Relaxed crystal structures

CaFe3Ti4O12 (R3), relaxed in r2SCAN+U:
{"group": "R3", "cell": {"a": 10.569, "c": 6.485}, "sites": [["Ca", "3a", 0, 0, 0.007], ["Fe", "9b", 0.1471, 0.3254, 0.3545], ["Ti", "3a", 0, 0, 0.5055], ["Ti", "9b", 0.3323, 0.1707, 0.176], ["O", "9b", 0.1597, 0.1373, 0.3195], ["O", "9b", -0.1652, -0.1361, -0.3305], ["O", "9b", 0.0375, 0.2673, 0.0744], ["O", "9b", -0.037, -0.2569, -0.0732]]}

NaCaFe6Ti7TaO24 (R3), relaxed in r2SCAN+U:
{"group": "R3", "cell": {"a": 10.604, "c": 12.97}, "sites": [["Ta", "3a", 0, 0, -0.0024], ["Ti", "3a", 0, 0, 0.5023], ["Ti", "9b", 0.4997, -0.0003, 0.5001], ["Ti", "9b", 0.4992, 0.0022, 0.0011], ["Ca", "3a", 0, 0, 0.2562], ["Na", "3a", 0, 0, 0.7451], ["Fe", "9b", -0.1815, -0.3435, -0.0902], ["Fe", "9b", 0.1876, 0.3456, 0.0922], ["O", "9b", -0.1637, -0.139, -0.0882], ["O", "9b", 0.1614, 0.1362, 0.0884], ["O", "9b", 0.1666, 0.1383, -0.4168], ["O", "9b", -0.1627, -0.1362, 0.413], ["O", "9b", -0.0373, -0.2724, -0.213], ["O", "9b", 0.0371, 0.2652, 0.2123], ["O", "9b", 0.0375, 0.2622, -0.2879], ["O", "9b", -0.0373, -0.2576, 0.2861]]}

KFe3Ti3NbO12 (R3), relaxed in r2SCAN+U:
{"group": "R3", "cell": {"a": 10.679, "c": 6.544}, "sites": [["K", "3a", 0, 0, 0.0003], ["Fe", "9b", 0.1425, 0.3244, 0.3561], ["Nb", "3a", 0, 0, 0.5011], ["Ti", "9b", 0.3357, 0.1753, 0.1808], ["O", "9b", 0.1631, 0.1406, 0.3259], ["O", "9b", -0.1687, -0.137, -0.3347], ["O", "9b", 0.0406, 0.2757, 0.0729], ["O", "9b", -0.0379, -0.2643, -0.0767]]}

CaFe3Ti4O12 (R3), relaxed in HSE06:
{"group": "R3", "cell": {"a": 10.522, "c": 6.462}, "sites": [["Ca", "3a", 0, 0, 0.0087], ["Fe", "9b", 0.1424, 0.3233, 0.3594], ["Ti", "3a", 0, 0, 0.5073], ["Ti", "9b", 0.332, 0.1717, 0.1786], ["O", "9b", 0.1595, 0.1372, 0.3185], ["O", "9b", -0.1657, -0.1357, -0.3323], ["O", "9b", 0.0375, 0.2684, 0.0736], ["O", "9b", -0.0365, -0.2561, -0.0728]]}

Ca2Fe6AlTi6TaO24 (R-3), relaxed in r2SCAN+U:
{"group": "R-3", "cell": {"a": 10.578, "c": 12.926}, "sites": [["Ta", "3a", 0, 0, 0], ["Al", "3b", 0, 0, 0.5], ["Ti", "9d", 0.5, 0, 0.5], ["Ti", "9e", 0.5, 0, 0], ["Ca", "6c", 0, 0, 0.2617], ["Fe", "18f", 0.1867, 0.3498, 0.0937], ["O", "18f", 0.1611, 0.1391, 0.0896], ["O", "18f", -0.1627, -0.1329, 0.4163], ["O", "18f", 0.0353, 0.2635, 0.2138], ["O", "18f", -0.0374, -0.2593, 0.2872]]}

NaGdFe2Ti4O12 (P42mc), relaxed in r2SCAN+U:
{"group": "P4_2mc", "cell": {"a": 7.494, "c": 7.602}, "sites": [["Gd", "2a", 0, 0, 0.2165], ["Na", "2b", 0.5, 0.5, 0.2668], ["Fe", "2c", 0, 0.5, 0.1968], ["Fe", "2c", 0, 0.5, 0.75], ["Ti", "8f", 0.2618, 0.2483, -0.0156], ["O", "4d", 0.1882, 0, 0.4636], ["O", "4d", 0.2908, 0, 0.076], ["O", "4e", 0.3023, 0.5, 0.5361], ["O", "4e", 0.198, 0.5, 0.9399], ["O", "8f", 0.1841, 0.2969, 0.2502]]}

NaCa2GdFe4Ti8O24 (Pmm2), relaxed in r2SCAN+U:
{"group": "Pmm2", "cell": {"a": 7.489, "b": 7.483, "c": 7.615}, "sites": [["Gd", "1a", 0, 0, 0.2173], ["Ca", "1a", 0, 0, 0.7166], ["Na", "1d", 0.5, 0.5, 0.2686], ["Ca", "1d", 0.5, 0.5, 0.7704], ["Fe", "1b", 0, 0.5, 0.2175], ["Fe", "1c", 0.5, 0, 0.7092], ["Fe", "1b", 0, 0.5, 0.7475], ["Fe", "1c", 0.5, 0, 0.2531], ["Ti", "4i", 0.2577, 0.2468, 0.9864], ["Ti", "4i", 0.2469, 0.2575, 0.486], ["O", "2e", 0.1919, 0, 0.461], ["O", "2g", 0, 0.1897, 0.9645], ["O", "2e", 0.2912, 0, 0.0765], ["O", "2g", 0, 0.2914, 0.5731], ["O", "2f", 0.3031, 0.5, 0.5372], ["O", "2h", 0.5, 0.3052, 0.0332], ["O", "2f", 0.2049, 0.5, 0.9307], ["O", "2h", 0.5, 0.2018, 0.4365], ["O", "4i", 0.1843, 0.2982, 0.2495], ["O", "4i", 0.3059, 0.1925, 0.75]]}

NaCa2GdFe4Ti8O24 (Pm), relaxed in r2SCAN+U:
{"group": "Pm", "cell": {"a": 5.362, "b": 15.129, "c": 5.268, "beta": 90.02}, "sites": [["Ca", "1a", 0.0534, 0, 0.9772], ["Ca", "1a", 0.5541, 0, 0.5132], ["Gd", "1b", 0.0584, 0.5, 0.9873], ["Na", "1b", 0.5489, 0.5, 0.5241], ["Fe", "2c", 0.9719, 0.2532, -0.0183], ["Fe", "2c", 0.4711, 0.246, 0.518], ["Ti", "2c", 0.0137, 0.1271, 0.4886], ["Ti", "2c", 0.5143, 0.1267, 0.0019], ["Ti", "2c", 0.0126, 0.3739, 0.5023], ["Ti", "2c", 0.5159, 0.3727, 0.0175], ["O", "1a", 0.477, 0, 0.0832], ["O", "1a", 0.9817, 0, 0.4092], ["O", "1b", 0.4833, 0.5, 0.0911], ["O", "1b", 0.972, 0.5, 0.4132], ["O", "2c", 0.5491, 0.2504, 0.8977], ["O", "2c", 0.0561, 0.2498, 0.5999], ["O", "2c", 0.2918, 0.1026, 0.6962], ["O", "2c", 0.7909, 0.1026, 0.7969], ["O", "2c", 0.6713, 0.15, 0.3206], ["O", "2c", 0.1709, 0.1538, 0.1742], ["O", "2c", 0.2843, 0.3999, 0.7089], ["O", "2c", 0.799, 0.3952, 0.8117], ["O", "2c", 0.6748, 0.3423, 0.3231], ["O", "2c", 0.1708, 0.3519, 0.179]]}
